Relaxed crystal structures

HfRu6P4 (P-6m2), relaxed in r2SCAN:
{"group": "P-6m2", "cell": {"a": 6.843, "c": 3.689}, "sites": [["Hf", "1a", 0, 0, 0], ["Ru", "3j", 0.5337, 0.4663, 0], ["Ru", "3k", 0.1948, 0.8052, 0.5], ["P", "1c", "1/3", "2/3", 0], ["P", "3k", 0.8115, 0.1885, 0.5]]}

LuRu6P4 (P-6m2), relaxed in r2SCAN:
{"group": "P-6m2", "cell": {"a": 6.903, "c": 3.682}, "sites": [["Lu", "1a", 0, 0, 0], ["Ru", "3j", 0.5357, 0.4643, 0], ["Ru", "3k", 0.1984, 0.8016, 0.5], ["P", "1c", "1/3", "2/3", 0], ["P", "3k", 0.8126, 0.1874, 0.5]]}

ZrRu6P4 (P-6m2), relaxed in r2SCAN:
{"group": "P-6m2", "cell": {"a": 6.839, "c": 3.709}, "sites": [["Zr", "1a", 0, 0, 0], ["Ru", "3j", 0.5335, 0.4665, 0], ["Ru", "3k", 0.1956, 0.8044, 0.5], ["P", "1c", "1/3", "2/3", 0], ["P", "3k", 0.8108, 0.1892, 0.5]]}

LiRu6P4 (P-6m2), relaxed in r2SCAN:
{"group": "P-6m2", "cell": {"a": 7.019, "c": 3.462}, "sites": [["Li", "1a", 0, 0, 0], ["Ru", "3j", 0.5389, 0.4611, 0], ["Ru", "3k", 0.1958, 0.8042, 0.5], ["P", "1c", "1/3", "2/3", 0], ["P", "3k", 0.8175, 0.1825, 0.5]]}

LuRu2P2 (I4/mmm), relaxed in r2SCAN:
{"group": "I4/mmm", "cell": {"a": 4.019, "c": 9.378}, "sites": [["Lu", "2a", 0, 0, 0], ["Ru", "4d", 0, 0.5, 0.25], ["P", "4e", 0, 0, 0.3765]]}

ScRu2P2 (I4/mmm), relaxed in r2SCAN:
{"group": "I4/mmm", "cell": {"a": 3.989, "c": 9.217}, "sites": [["Sc", "2a", 0, 0, 0], ["Ru", "4d", 0, 0.5, 0.25], ["P", "4e", 0, 0, 0.3781]]}

TiRu6P4 (P-6m2), relaxed in r2SCAN:
{"group": "P-6m2", "cell": {"a": 6.839, "c": 3.65}, "sites": [["Ti", "1a", 0, 0, 0], ["Ru", "3j", 0.5341, 0.4659, 0], ["Ru", "3k", 0.1931, 0.8069, 0.5], ["P", "1c", "1/3", "2/3", 0], ["P", "3k", 0.8123, 0.1877, 0.5]]}
